Relaxed structures from a DFT study of these cases:
- an O vacancy with added 2 H near the interface of amorphous Al2O3 on amorphous SiO2
- an O vacancy near the interface of amorphous Al2O3 on amorphous SiO2

They can include metastable forms and reference structures, such as a clean host or a free molecule. Learned potentials proposed many of the starting structures, and made any amorphous part.

A periodic cell (Al52H2O147Si35), relaxed in r2SCAN:
236
Lattice="11 0 0 0 11 0 0 0 24.3453" pbc="T T T"
Al 2.395 8.428 0.002
Al 5.345 1.008 0.122
Al 2.472 2.913 0.119
O 2.889 6.345 0.172
O 1.014 1.961 0.329
Si 7.108 7.415 0.287
Si 8.886 5.152 0.4
O 4.194 8.721 0.372
O 4.026 2.124 0.481
Al 5.991 4.804 0.553
O 2.377 10.312 0.551
Al 0.865 0.224 0.709
Al 10.485 2.803 0.828
O 9.412 1.522 1.149
O 7.641 4.342 1.123
O 6.024 6.529 1.171
Al 9.838 7.756 1.214
O 8.077 8.274 1.306
O 9.547 6.03 1.627
O 1.818 8.003 1.619
Al 3.818 10.059 1.587
O 5.148 0.205 1.732
O 2.621 3.695 1.747
Al 2.361 6.336 1.902
O 5.431 4.031 2.005
Al 4.143 2.913 2.155
O 10.899 3.54 2.377
O 0.626 10.873 2.455
Al 8.506 1.225 2.557
O 10.46 8.575 2.569
Al 1.253 9.197 2.801
O 7.502 10.796 2.823
O 1.163 5.548 2.914
Al 5.401 6.759 2.912
Al 7.477 9.047 2.949
Al 7.096 4.07 2.971
Al 10.3 5.139 2.98
O 5.873 8.407 3.037
O 7.089 2.234 3.111
Al 1.498 3.696 3.172
O 3.646 6.465 3.162
O 3.071 9.895 3.153
Al 5.918 0.835 3.281
O 4.408 2.005 3.634
O 8.733 4.358 3.663
Al 0.355 0.856 3.891
O 9.643 1.355 3.92
O 1.656 2.006 3.865
O 6.264 5.519 3.88
O 10.132 6.27 4.301
Al 10.242 7.999 4.316
O 8.448 8.411 4.275
O 2.708 4.104 4.428
O 1.044 8.478 4.359
Al 3.8 10.273 4.712
O 5.511 10.826 4.713
Al 2.932 5.817 4.763
Al 3.135 2.375 4.976
Al 9.422 2.428 5.31
Al 9.044 5.221 5.301
O 10.876 3.393 5.368
O 0.328 10.886 5.436
O 3.002 0.597 5.611
Al 6.108 5.905 5.699
O 3.348 8.882 5.706
O 4.302 5.674 5.813
O 7.849 6.348 5.857
O 8.356 3.635 6.032
Al 7.679 8.18 5.966
Al 1.473 8.393 6.039
O 1.906 6.641 6.119
O 5.907 7.693 6.093
O 8.018 10.081 6.071
Al 6.511 0.016 6.247
O 10.441 8.416 6.226
Al 9.75 10.42 6.401
Al 1.633 0.199 6.618
O 9.54 1.254 6.619
O 6.543 1.636 6.734
O 3.449 2.987 6.696
O 10.193 5.54 6.705
Al 4.585 8.533 6.889
Al 10.943 4.018 6.976
O 6.042 4.556 6.973
Al 7.103 3.177 7.147
Al 4.297 4.542 7.256
O 5.622 9.925 7.263
O 1.635 9.623 7.471
Al 9.877 7.022 7.582
O 1.22 1.498 7.729
O 1.484 4.293 7.723
O 8.369 8.13 7.701
Al 1.859 6.001 7.797
Al 10.416 1.377 8.19
O 10.034 10.559 8.22
Al 2.457 2.853 8.253
O 10.075 3.176 8.324
O 3.532 5.88 8.349
O 0.513 7.01 8.469
O 3.965 8.757 8.575
O 8.927 5.928 8.885
O 7.388 3.431 8.956
O 4.218 3.607 8.986
Al 8.828 9.523 9.032
Al 5.711 9.555 9.004
Al 2.408 9.414 9.072
Al 8.994 4.222 9.304
O 7.327 10.463 9.308
Al 8.015 7.34 9.537
O 6.272 7.95 9.698
O 5.006 0.012 9.782
Al 5.819 3.66 9.82
O 1.883 2.742 9.978
Al 3.712 5.364 10.143
O 2.381 10.863 10.105
O 10.576 1.309 10.184
Al 0.673 6.909 10.248
O 1.755 5.479 10.257
H 10.455 2.267 10.42
O 5.563 5.256 10.45
O 1.883 8.239 10.373
Al 6.597 0.595 10.536
H 9.729 10.004 10.838
O 9.818 4 10.878
Al 1.843 1.302 10.968
O 5.903 2.371 11.073
O 4.016 6.896 11.131
O 8.174 1.081 11.175
O 7.803 6.619 11.187
Al 5.913 6.933 11.203
Al 4.07 10.73 11.235
Si 9.58 0.396 11.304
Al 1.528 4.003 11.315
O 10.416 7.192 11.356
O 3.306 4.118 11.737
Si 2.918 7.954 11.68
O 5.787 10.877 12.009
O 3.609 9.306 12.058
O 3.233 1.009 12.153
O 0.979 2.295 12.236
O 7.607 3.907 12.181
Si 9.067 6.984 12.189
Si 9.179 4.201 12.384
Si 6.423 2.931 12.575
O 0.887 4.852 12.71
O 10.266 0.537 12.751
O 1.99 7.298 12.802
O 6.046 7.763 12.777
O 9.261 5.643 13.079
O 8.621 8.204 13.154
O 5.329 3.865 13.318
Si 3.72 4.015 13.325
Si 10.828 1.946 13.372
O 9.716 3.077 13.383
O 6.83 1.69 13.535
Si 6.125 0.221 13.558
Si 1.629 5.934 13.62
Si 3.318 1.093 13.808
Si 7.115 8.387 13.796
O 3.171 2.675 14.093
O 3.074 5.283 14.101
O 6.981 10.004 14.125
O 4.705 0.444 14.304
O 2.159 0.202 14.474
O 0.665 6.396 14.804
O 0.179 1.718 14.912
O 7.055 7.705 15.261
Si 1.105 0.612 15.643
Si 10.965 6.521 16.233
O 0.281 10.359 16.179
O 9.783 5.433 16.456
O 10.323 7.996 16.451
O 1.895 1.308 16.836
Si 6.862 7.837 16.854
O 5.385 7.294 17.23
O 1.125 6.295 17.322
Si 10.683 9.333 17.281
O 7.086 9.416 17.299
O 8.142 1.186 17.597
O 7.784 6.727 17.586
O 1.738 3.754 17.655
Si 8.827 5.516 17.773
O 3.194 8.333 17.915
O 8.175 4.013 17.964
O 9.439 9.988 18.049
Si 1.897 2.236 18.141
Si 7.953 10.588 18.075
Si 1.863 5.24 18.274
O 3.416 5.703 18.297
Si 4.214 7.126 18.297
O 0.7 8.972 18.465
Si 7.995 2.515 18.592
O 3.314 2.022 18.894
O 9.749 6.058 18.997
Si 2.2 8.998 18.995
O 0.752 1.735 19.195
O 6.505 2.275 19.22
O 2.612 10.522 19.232
O 7.277 10.762 19.55
O 1.107 5.192 19.715
O 9.044 2.419 19.849
O 4.73 7.294 19.841
Si 3.324 0.775 19.934
O 4.825 0.374 20.232
Si 6.322 0.943 20.15
Si 10.669 5.717 20.288
O 2.346 8.124 20.349
Si 0.785 1.392 20.8
O 9.707 4.692 21.078
Si 3.674 7.523 21.062
O 10.925 0.11 21.241
O 2.365 1.194 21.197
Si 9.575 3.121 21.229
O 0.003 6.817 21.383
O 0.076 2.609 21.581
O 6.616 1.35 21.653
O 3.367 6.183 21.89
O 4.306 8.61 22.076
O 9.91 8.961 22.084
O 8.567 2.813 22.446
Si 10.081 10.501 22.504
Si 0.005 7.872 22.593
O 8.642 0.198 22.712
Si 7.703 1.501 22.823
O 1.514 8.367 22.891
O 2.48 4.07 23.224
Si 3.428 5.36 23.28
Si 5.065 9.154 23.364
O 5.123 10.726 23.358
O 6.481 8.385 23.541
O 4.96 4.899 23.561
O 7.979 6.239 23.888
O 10.829 10.515 23.916
O 10.47 7.369 24.031
O 6.869 1.74 24.18
O 9.991 4.173 24.196

A periodic cell (Al52H2O147Si35, charge +1, net moment 1 μB), relaxed in r2SCAN:
236
Lattice="11 0 0 0 11 0 0 0 24.3453" pbc="T T T"
Al 2.416 8.383 0.029
Al 5.37 0.992 0.146
Al 2.542 2.925 0.134
O 2.894 6.341 0.178
Si 7.152 7.414 0.246
O 1.097 1.96 0.364
Si 8.937 5.152 0.404
O 4.224 8.675 0.353
O 4.103 2.164 0.526
Al 6.037 4.811 0.577
O 2.425 10.272 0.576
Al 0.935 0.213 0.713
Al 10.563 2.816 0.823
O 9.476 1.551 1.138
O 7.691 4.345 1.14
O 6.096 6.538 1.175
Al 9.872 7.76 1.218
O 8.111 8.297 1.264
O 9.583 6.034 1.646
Al 3.87 9.987 1.602
O 1.865 7.977 1.677
O 5.16 0.18 1.751
O 2.677 3.75 1.755
Al 2.407 6.297 1.919
O 5.478 4.111 2.079
Al 4.2 2.965 2.189
O 10.963 3.556 2.384
Al 8.541 1.265 2.519
O 0.667 10.862 2.461
O 10.507 8.554 2.589
Al 7.421 9.107 2.823
Al 1.277 9.184 2.849
O 7.521 10.845 2.757
Al 5.46 6.775 2.904
O 5.817 8.467 2.949
Al 7.163 4.102 2.991
Al 10.352 5.15 2.999
O 1.221 5.551 2.998
O 7.132 2.268 3.105
Al 1.558 3.697 3.189
O 3.716 6.436 3.16
O 3.094 9.855 3.173
Al 5.967 0.863 3.257
O 4.471 1.995 3.637
O 8.798 4.343 3.702
Al 0.383 0.886 3.859
O 9.655 1.342 3.913
O 1.71 2.01 3.88
O 6.4 5.616 3.935
O 8.379 8.521 4.168
O 10.122 6.299 4.312
Al 10.202 8.028 4.311
O 2.83 4.072 4.415
O 0.988 8.541 4.483
Al 3.035 5.771 4.746
Al 3.903 10.262 4.671
O 5.611 10.814 4.699
Al 3.209 2.352 4.983
Al 9.417 2.401 5.315
Al 9.136 5.18 5.337
O 10.879 3.355 5.376
O 0.373 10.915 5.398
O 3.09 0.552 5.6
O 3.551 8.799 5.621
O 4.394 5.754 5.837
Al 6.217 5.939 5.754
Al 7.893 8.182 5.848
O 8.02 6.377 6.036
Al 1.856 8.329 5.953
O 8.371 3.627 6.067
O 1.965 6.579 6.089
O 6.113 7.739 6.141
O 9.881 8.416 6.155
Al 6.433 0.03 6.288
Al 9.855 10.424 6.311
O 7.984 10.009 6.512
Al 1.688 0.178 6.572
O 9.559 1.215 6.623
O 6.553 1.637 6.748
O 3.51 2.986 6.699
O 10.293 5.464 6.728
Al 4.697 8.454 6.902
Al 10.972 3.905 7.013
O 6.081 4.598 7.032
Al 7.105 3.178 7.175
Al 4.311 4.573 7.268
O 1.65 9.533 7.336
O 5.546 9.955 7.306
Al 9.774 6.864 7.63
O 1.266 1.446 7.713
O 1.513 4.234 7.72
Al 1.798 5.961 7.789
O 10.035 10.489 8.172
Al 10.488 1.298 8.259
Al 2.507 2.817 8.273
Al 8.435 9.818 8.349
O 10.1 3.076 8.37
O 3.484 5.874 8.355
O 8.597 8.088 8.372
O 0.422 6.971 8.454
O 3.92 8.717 8.543
O 8.747 5.717 8.812
O 7.347 3.329 8.989
O 4.196 3.622 9.007
Al 2.347 9.364 9.005
Al 5.54 9.565 9.055
Al 8.977 4.046 9.349
Al 7.665 6.997 9.399
O 7.207 10.367 9.395
O 6.138 7.914 9.669
O 4.932 0.097 9.757
Al 5.791 3.662 9.836
O 1.841 2.708 9.967
O 2.344 10.81 10.019
Al 3.653 5.334 10.146
O 10.771 0.944 10.192
O 1.677 5.456 10.237
Al 0.618 6.89 10.226
O 1.833 8.21 10.323
O 5.553 5.283 10.44
Al 6.522 0.654 10.534
Al 1.549 1.206 10.825
O 8.195 1.148 10.948
O 9.751 4.104 10.922
H 9.465 9.883 10.992
Si 9.542 0.341 11.071
O 5.873 2.41 11.116
O 7.727 6.736 11.14
O 10.249 7.367 11.149
O 3.939 6.863 11.162
Al 3.925 10.774 11.166
Al 1.448 3.957 11.275
Al 5.795 6.962 11.252
O 3.247 4.127 11.704
Si 2.842 7.956 11.651
O 3.572 9.3 11.99
O 5.712 10.91 11.977
O 3.027 0.982 12.096
Si 9.003 7.091 12.12
O 0.818 2.259 12.213
O 7.533 3.999 12.269
Si 9.116 4.298 12.399
Si 6.371 2.974 12.617
O 10.045 0.556 12.746
O 0.828 4.834 12.684
O 1.86 7.308 12.741
O 5.989 7.772 12.813
O 9.241 5.775 13.026
O 8.558 8.319 13.086
Si 3.629 4.023 13.3
Si 10.737 2.059 13.388
O 9.627 3.175 13.438
O 5.235 3.849 13.358
H 9.598 10.964 13.378
Si 6.025 0.257 13.527
O 6.814 1.69 13.51
Si 1.553 5.938 13.59
Si 3.178 1.109 13.732
Si 7.063 8.431 13.804
O 3.015 2.692 14.027
O 3.008 5.314 14.06
O 6.898 10.051 14.113
O 4.596 0.516 14.232
O 2.052 0.213 14.455
O 0.593 6.4 14.776
O 0.015 1.645 14.893
O 7.091 7.75 15.261
Si 1.024 0.604 15.647
Si 10.937 6.516 16.232
O 0.209 10.342 16.172
O 9.766 5.42 16.466
O 10.289 7.988 16.464
O 1.796 1.34 16.815
Si 6.867 7.85 16.862
O 5.382 7.311 17.198
O 1.125 6.299 17.287
Si 10.657 9.315 17.309
O 7.088 9.426 17.312
O 8.146 1.185 17.631
O 1.731 3.768 17.645
O 7.775 6.726 17.586
Si 8.817 5.515 17.791
O 3.201 8.35 17.91
O 8.17 4.013 17.99
Si 1.868 2.251 18.136
O 9.431 9.976 18.096
Si 7.948 10.59 18.113
Si 1.863 5.256 18.255
O 3.416 5.715 18.265
Si 4.218 7.136 18.276
O 0.707 8.961 18.459
Si 7.994 2.517 18.626
O 3.3 2.005 18.847
O 9.746 6.069 19.004
Si 2.206 8.999 19
O 0.736 1.768 19.208
O 2.598 10.526 19.243
O 6.506 2.279 19.255
O 7.264 10.76 19.581
O 1.114 5.219 19.699
O 4.743 7.287 19.819
Si 3.318 0.788 19.925
O 9.042 2.422 19.881
O 4.814 0.397 20.247
Si 6.318 0.947 20.185
Si 10.678 5.73 20.29
O 2.361 8.114 20.346
Si 0.786 1.406 20.809
Si 3.7 7.524 21.049
O 9.73 4.699 21.085
O 10.956 0.099 21.234
O 2.371 1.232 21.186
Si 9.573 3.132 21.256
O 0.016 6.829 21.386
O 0.063 2.596 21.621
O 6.621 1.339 21.692
O 3.414 6.191 21.9
O 4.338 8.628 22.04
O 9.933 8.968 22.12
O 8.551 2.848 22.471
Si 10.12 10.513 22.513
Si 0.035 7.874 22.603
O 8.689 0.227 22.72
Si 7.724 1.508 22.847
O 1.546 8.359 22.907
O 2.526 4.066 23.226
Si 3.462 5.364 23.286
Si 5.081 9.143 23.346
O 5.135 10.716 23.383
O 6.504 8.372 23.507
O 4.99 4.91 23.6
O 8.033 6.231 23.879
O 10.88 10.54 23.919
O 10.515 7.361 24.047
O 6.905 1.714 24.221
O 10.053 4.186 24.203

A periodic cell (Al52H2O147Si35, charge +2), relaxed in r2SCAN:
236
Lattice="11 0 0 0 11 0 0 0 24.3453" pbc="T T T"
Al 2.41 8.358 0.029
Al 5.379 0.994 0.138
Al 2.545 2.913 0.141
O 2.895 6.334 0.189
Si 7.144 7.412 0.246
O 1.098 1.953 0.374
Si 8.942 5.156 0.401
O 4.214 8.677 0.374
O 4.111 2.163 0.535
Al 6.044 4.81 0.575
O 2.391 10.262 0.582
Al 0.904 0.208 0.71
Al 10.57 2.817 0.821
O 7.699 4.345 1.147
O 9.497 1.546 1.16
O 6.093 6.537 1.186
Al 9.87 7.763 1.202
O 8.103 8.292 1.27
O 9.587 6.036 1.65
Al 3.845 10.013 1.578
O 1.854 7.959 1.683
O 5.157 0.18 1.753
O 2.684 3.74 1.773
Al 2.412 6.287 1.923
O 5.488 4.114 2.089
Al 4.214 2.962 2.187
O 10.976 3.555 2.389
Al 8.538 1.255 2.518
O 0.656 10.861 2.469
O 10.498 8.555 2.582
Al 7.427 9.097 2.823
Al 1.274 9.186 2.828
O 7.516 10.836 2.761
Al 5.468 6.756 2.908
Al 7.176 4.093 2.98
Al 10.364 5.15 2.99
O 1.244 5.545 3.037
O 5.842 8.438 3.019
O 7.135 2.261 3.116
Al 5.968 0.855 3.249
Al 1.566 3.683 3.202
O 3.724 6.424 3.167
O 3.097 9.854 3.164
O 4.474 1.992 3.643
O 8.809 4.335 3.699
Al 0.37 0.886 3.857
O 9.633 1.311 3.934
O 1.712 1.993 3.897
O 6.418 5.61 3.955
O 8.394 8.545 4.183
O 10.122 6.298 4.307
Al 10.204 8.025 4.296
O 2.824 4.057 4.45
O 0.985 8.549 4.471
Al 3.026 5.762 4.734
Al 3.915 10.252 4.654
O 5.618 10.814 4.703
Al 3.215 2.334 4.985
Al 9.408 2.384 5.323
Al 9.14 5.172 5.319
O 10.881 3.315 5.37
O 0.353 10.899 5.398
O 3.091 0.525 5.602
O 3.561 8.784 5.608
O 4.388 5.765 5.836
Al 6.221 5.937 5.756
Al 7.9 8.195 5.852
Al 1.862 8.334 5.926
O 8.37 3.627 6.06
O 8.055 6.391 6.063
O 1.958 6.592 6.091
O 6.13 7.719 6.207
O 9.889 8.406 6.158
Al 6.436 0.027 6.289
Al 9.852 10.421 6.324
O 7.988 10.007 6.52
Al 1.677 0.162 6.552
O 9.546 1.206 6.643
O 6.562 1.635 6.74
O 3.539 2.959 6.712
O 10.313 5.441 6.708
Al 4.694 8.458 6.895
Al 10.974 3.876 6.997
O 6.083 4.603 7.025
Al 7.105 3.179 7.163
Al 4.31 4.574 7.26
O 1.663 9.515 7.325
O 5.53 9.959 7.292
Al 9.728 6.844 7.561
O 1.275 1.432 7.687
O 1.524 4.211 7.683
Al 1.778 5.934 7.761
O 10.067 10.461 8.153
Al 10.505 1.284 8.283
Al 2.507 2.798 8.254
O 3.466 5.883 8.336
O 10.107 3.072 8.358
O 8.601 8.084 8.368
Al 8.471 9.817 8.382
O 0.371 6.931 8.461
O 3.922 8.707 8.536
O 8.714 5.707 8.771
O 7.353 3.328 8.967
O 4.227 3.661 9.008
Al 2.355 9.368 8.998
Al 5.543 9.577 9.041
Al 8.981 4.04 9.327
Al 7.653 6.992 9.367
O 7.195 10.347 9.367
O 4.941 0.104 9.741
O 6.136 7.899 9.654
Al 5.825 3.671 9.839
O 1.895 2.687 9.94
O 2.346 10.801 10.005
O 10.785 0.956 10.126
Al 3.664 5.286 10.116
O 1.692 5.397 10.197
Al 0.67 6.805 10.185
O 1.817 8.178 10.298
O 5.615 5.315 10.403
Al 6.554 0.65 10.526
Al 1.528 1.204 10.819
O 8.223 1.171 10.836
O 9.781 4.21 10.877
H 9.446 9.928 10.855
Si 9.579 0.378 11.119
O 5.872 2.405 11.094
O 3.924 6.82 11.149
O 7.861 6.804 11.09
Al 5.77 6.968 11.229
Al 3.944 10.802 11.159
Al 1.474 3.903 11.296
O 10.433 7.424 11.439
Si 2.858 7.945 11.618
O 3.282 4.129 11.678
O 3.631 9.27 11.896
O 5.733 10.911 11.96
O 3.014 0.964 12.091
H 0.06 7.792 12.109
O 0.857 2.315 12.174
O 7.554 3.986 12.171
Si 8.938 7.063 12.253
Si 9.138 4.256 12.368
O 10.106 0.549 12.641
Si 6.396 2.971 12.591
O 0.846 4.908 12.625
O 1.826 7.36 12.717
O 6.035 7.736 12.781
O 9.221 5.722 13.058
O 8.557 8.293 13.185
Si 10.701 1.928 13.294
O 5.279 3.882 13.319
Si 3.67 4.037 13.277
O 9.649 3.127 13.358
Si 6.036 0.267 13.518
O 6.835 1.695 13.48
Si 1.574 5.947 13.592
Si 3.176 1.124 13.731
Si 7.028 8.431 13.847
O 3.049 2.717 13.998
O 3.046 5.351 14.007
O 6.832 10.029 14.129
O 4.607 0.549 14.202
O 2.078 0.214 14.46
O 0.05 1.663 14.828
O 0.604 6.42 14.758
O 7.023 7.721 15.277
Si 0.999 0.614 15.617
Si 10.943 6.517 16.232
O 0.212 10.341 16.159
O 9.77 5.42 16.444
O 10.296 7.985 16.45
O 1.765 1.34 16.801
Si 6.852 7.838 16.889
O 5.376 7.29 17.232
O 1.14 6.284 17.267
Si 10.656 9.321 17.293
O 7.08 9.414 17.319
O 8.136 1.177 17.628
O 1.72 3.758 17.645
O 7.78 6.714 17.578
Si 8.821 5.5 17.775
O 3.194 8.337 17.926
O 8.175 4.001 17.973
Si 1.852 2.237 18.127
O 9.426 9.969 18.085
Si 7.944 10.584 18.112
Si 1.862 5.242 18.256
O 3.414 5.7 18.281
Si 4.206 7.124 18.301
O 0.698 8.952 18.449
Si 7.99 2.51 18.619
O 3.289 1.989 18.83
O 9.753 6.052 18.985
Si 2.19 8.993 19.004
O 0.728 1.759 19.212
O 6.504 2.279 19.259
O 2.583 10.517 19.258
O 7.263 10.758 19.583
O 1.113 5.217 19.699
O 4.728 7.282 19.844
Si 3.312 0.784 19.919
O 9.036 2.417 19.878
O 4.809 0.392 20.243
Si 6.312 0.944 20.181
Si 10.674 5.722 20.278
O 2.338 8.109 20.355
Si 0.786 1.402 20.812
O 9.728 4.696 21.083
Si 3.674 7.519 21.059
O 2.374 1.24 21.186
Si 9.567 3.129 21.249
O 10.974 0.087 21.258
O 0.004 6.828 21.372
O 0.052 2.586 21.626
O 6.604 1.331 21.697
O 3.394 6.184 21.912
O 4.303 8.617 22.067
O 9.915 8.961 22.125
O 8.542 2.855 22.468
Si 10.11 10.505 22.514
Si 0.018 7.863 22.593
O 8.686 0.233 22.716
Si 7.72 1.511 22.835
O 1.525 8.346 22.92
O 2.516 4.06 23.244
Si 3.455 5.355 23.289
Si 5.064 9.139 23.354
O 5.111 10.711 23.398
O 6.489 8.373 23.517
O 4.983 4.902 23.613
O 8.016 6.222 23.885
O 10.842 10.514 23.942
O 10.491 7.333 24.034
O 6.916 1.709 24.227
O 10.058 4.186 24.21

A periodic cell (Al52H2O147Si35), relaxed in r2SCAN:
236
Lattice="11 0 0 0 11 0 0 0 24.3453" pbc="T T T"
Al 2.388 8.38 0.045
Al 5.334 0.988 0.136
Al 2.494 2.91 0.153
O 2.869 6.324 0.198
Si 7.129 7.41 0.24
O 1.05 1.938 0.369
Si 8.9 5.143 0.409
O 4.196 8.671 0.352
O 4.066 2.159 0.523
Al 5.996 4.808 0.581
O 2.396 10.267 0.595
Al 0.9 0.196 0.745
Al 10.517 2.799 0.831
O 9.424 1.537 1.143
O 7.648 4.34 1.137
O 6.066 6.537 1.167
Al 9.85 7.746 1.24
O 8.092 8.301 1.244
Al 3.847 9.973 1.616
O 5.13 0.176 1.74
O 9.543 6.021 1.652
O 1.86 7.972 1.696
O 2.622 3.71 1.78
Al 2.376 6.287 1.938
O 5.431 4.107 2.075
Al 4.158 2.957 2.192
O 10.919 3.539 2.381
Al 8.499 1.269 2.538
O 0.632 10.846 2.492
O 10.515 8.528 2.604
Al 7.404 9.097 2.816
O 7.49 10.839 2.769
Al 5.427 6.775 2.903
O 5.789 8.468 2.929
Al 1.258 9.167 2.876
Al 7.125 4.109 2.998
Al 10.313 5.129 3.006
O 1.184 5.531 2.985
O 7.08 2.269 3.098
Al 1.498 3.678 3.226
O 3.685 6.426 3.179
O 3.064 9.844 3.182
Al 5.92 0.858 3.256
O 4.41 1.985 3.632
O 8.759 4.345 3.704
Al 0.321 0.851 3.902
O 9.619 1.382 3.919
O 1.64 1.991 3.921
O 6.367 5.617 3.913
O 8.381 8.408 4.079
O 10.134 6.283 4.307
Al 10.184 8.007 4.341
O 2.775 4.057 4.439
O 0.972 8.539 4.524
Al 3.856 10.27 4.686
O 5.536 10.829 4.678
Al 3.023 5.749 4.779
Al 3.162 2.328 4.998
Al 9.411 2.486 5.296
O 10.861 3.476 5.32
Al 9.132 5.232 5.363
O 0.236 10.883 5.436
O 2.989 0.52 5.6
O 3.554 8.8 5.632
O 4.404 5.71 5.816
Al 6.214 5.953 5.751
Al 7.874 8.234 5.785
O 7.975 6.412 5.983
Al 1.869 8.319 5.98
O 8.382 3.697 6.07
O 1.997 6.582 6.139
O 7.952 10.073 6.069
Al 6.477 0.047 6.225
O 6.09 7.752 6.151
O 9.806 8.348 6.203
Al 9.644 10.527 6.391
Al 1.582 0.137 6.579
O 9.526 1.341 6.63
O 6.549 1.685 6.606
O 3.551 2.952 6.688
O 10.303 5.556 6.738
Al 4.724 8.532 6.911
Al 10.998 3.999 6.975
O 6.107 4.606 7.012
Al 7.122 3.183 7.144
Al 4.354 4.553 7.269
O 5.6 10.006 7.281
O 1.673 9.506 7.36
O 1.268 1.472 7.662
O 1.572 4.242 7.653
Al 9.856 6.988 7.651
Al 1.875 5.949 7.871
O 10.011 10.597 8.123
Al 2.525 2.803 8.23
Al 10.498 1.389 8.27
O 10.145 3.179 8.326
O 3.581 5.889 8.346
O 0.506 6.973 8.498
O 3.986 8.752 8.54
O 8.713 5.762 8.726
O 8.867 8.202 8.652
O 7.383 3.317 8.942
O 4.275 3.63 8.979
Al 5.685 9.615 9.027
Al 2.402 9.344 9.05
H 0.231 9.479 9.205
Al 8.987 4.105 9.296
Al 8.954 9.831 9.332
Al 7.78 7.065 9.427
O 7.289 10.381 9.384
O 6.226 7.918 9.64
O 5.026 0.131 9.735
Al 5.859 3.649 9.83
O 1.964 2.705 9.923
H 0.319 9.362 9.936
O 2.415 10.819 10.008
O 10.834 1.081 10.097
Al 3.756 5.314 10.137
O 1.789 5.412 10.152
Al 0.723 6.839 10.282
O 5.656 5.281 10.402
O 1.993 8.118 10.357
Al 6.641 0.672 10.533
Al 1.565 1.224 10.79
O 8.263 1.294 10.92
O 9.762 4.205 10.854
Si 9.595 0.366 11.045
O 5.904 2.422 11.118
O 7.826 6.75 11.149
Al 4.016 10.813 11.136
O 4.053 6.812 11.195
Al 5.899 6.944 11.241
O 10.367 7.342 11.211
Al 1.549 3.927 11.268
O 3.338 4.121 11.701
Si 2.996 7.94 11.683
O 3.735 9.297 11.913
O 5.81 10.923 11.959
O 3.081 0.961 12.093
O 0.935 2.342 12.16
O 7.575 4.016 12.248
Si 9.097 7.068 12.162
Si 9.168 4.276 12.359
O 10.2 0.522 12.567
Si 6.436 2.971 12.612
O 0.916 4.965 12.563
O 2.04 7.366 12.835
O 6.064 7.76 12.798
O 9.303 5.733 13.041
O 8.628 8.269 13.137
Si 10.745 1.915 13.221
O 9.71 3.124 13.321
Si 3.703 3.998 13.302
O 5.309 3.856 13.367
Si 6.108 0.25 13.515
O 6.869 1.698 13.518
Si 1.641 5.958 13.58
Si 3.246 1.081 13.724
Si 7.126 8.421 13.804
O 3.103 2.665 14.027
O 3.055 5.27 14.073
O 6.928 10.023 14.126
O 4.67 0.494 14.211
O 2.15 0.175 14.476
O 0.087 1.63 14.765
O 0.651 6.369 14.768
O 7.09 7.722 15.262
Si 1.026 0.597 15.566
O 0.237 10.328 16.131
Si 10.964 6.501 16.205
O 10.309 7.968 16.432
O 9.789 5.41 16.455
O 1.738 1.336 16.788
Si 6.872 7.831 16.853
O 5.394 7.28 17.223
O 1.129 6.29 17.293
Si 10.67 9.313 17.251
O 7.08 9.408 17.31
O 8.148 1.177 17.611
O 7.79 6.716 17.584
O 1.694 3.752 17.665
Si 8.836 5.507 17.773
O 3.203 8.319 17.913
O 8.185 4.005 17.976
O 9.437 9.966 18.045
Si 1.832 2.22 18.11
Si 7.955 10.577 18.079
Si 1.856 5.24 18.259
O 3.416 5.684 18.269
Si 4.217 7.106 18.283
O 0.7 8.953 18.428
Si 8.002 2.507 18.602
O 3.274 1.978 18.812
O 9.752 6.052 19.002
Si 2.191 8.975 18.982
O 0.721 1.728 19.208
O 6.514 2.275 19.238
O 2.596 10.495 19.244
O 7.277 10.752 19.554
O 1.121 5.223 19.714
O 4.718 7.257 19.836
Si 3.311 0.772 19.896
O 9.044 2.407 19.865
O 4.815 0.392 20.206
Si 6.322 0.934 20.152
Si 10.676 5.719 20.291
O 2.329 8.093 20.337
Si 0.785 1.381 20.808
O 9.73 4.68 21.083
Si 3.663 7.507 21.051
O 2.376 1.217 21.169
Si 9.569 3.112 21.242
O 10.967 0.077 21.272
O 10.993 6.813 21.402
O 0.058 2.575 21.613
O 6.616 1.308 21.666
O 3.369 6.182 21.916
O 4.302 8.616 22.039
O 9.912 8.953 22.139
O 8.538 2.828 22.45
Si 10.106 10.497 22.537
Si 0.014 7.858 22.62
O 8.677 0.217 22.73
Si 7.703 1.494 22.831
O 1.526 8.348 22.919
O 2.484 4.055 23.247
Si 3.423 5.352 23.299
Si 5.048 9.136 23.341
O 5.102 10.709 23.373
O 6.471 8.364 23.5
O 4.955 4.897 23.598
O 8.008 6.225 23.875
O 10.847 10.509 23.955
O 10.503 7.348 24.068
O 6.866 1.712 24.193
O 10.01 4.169 24.207
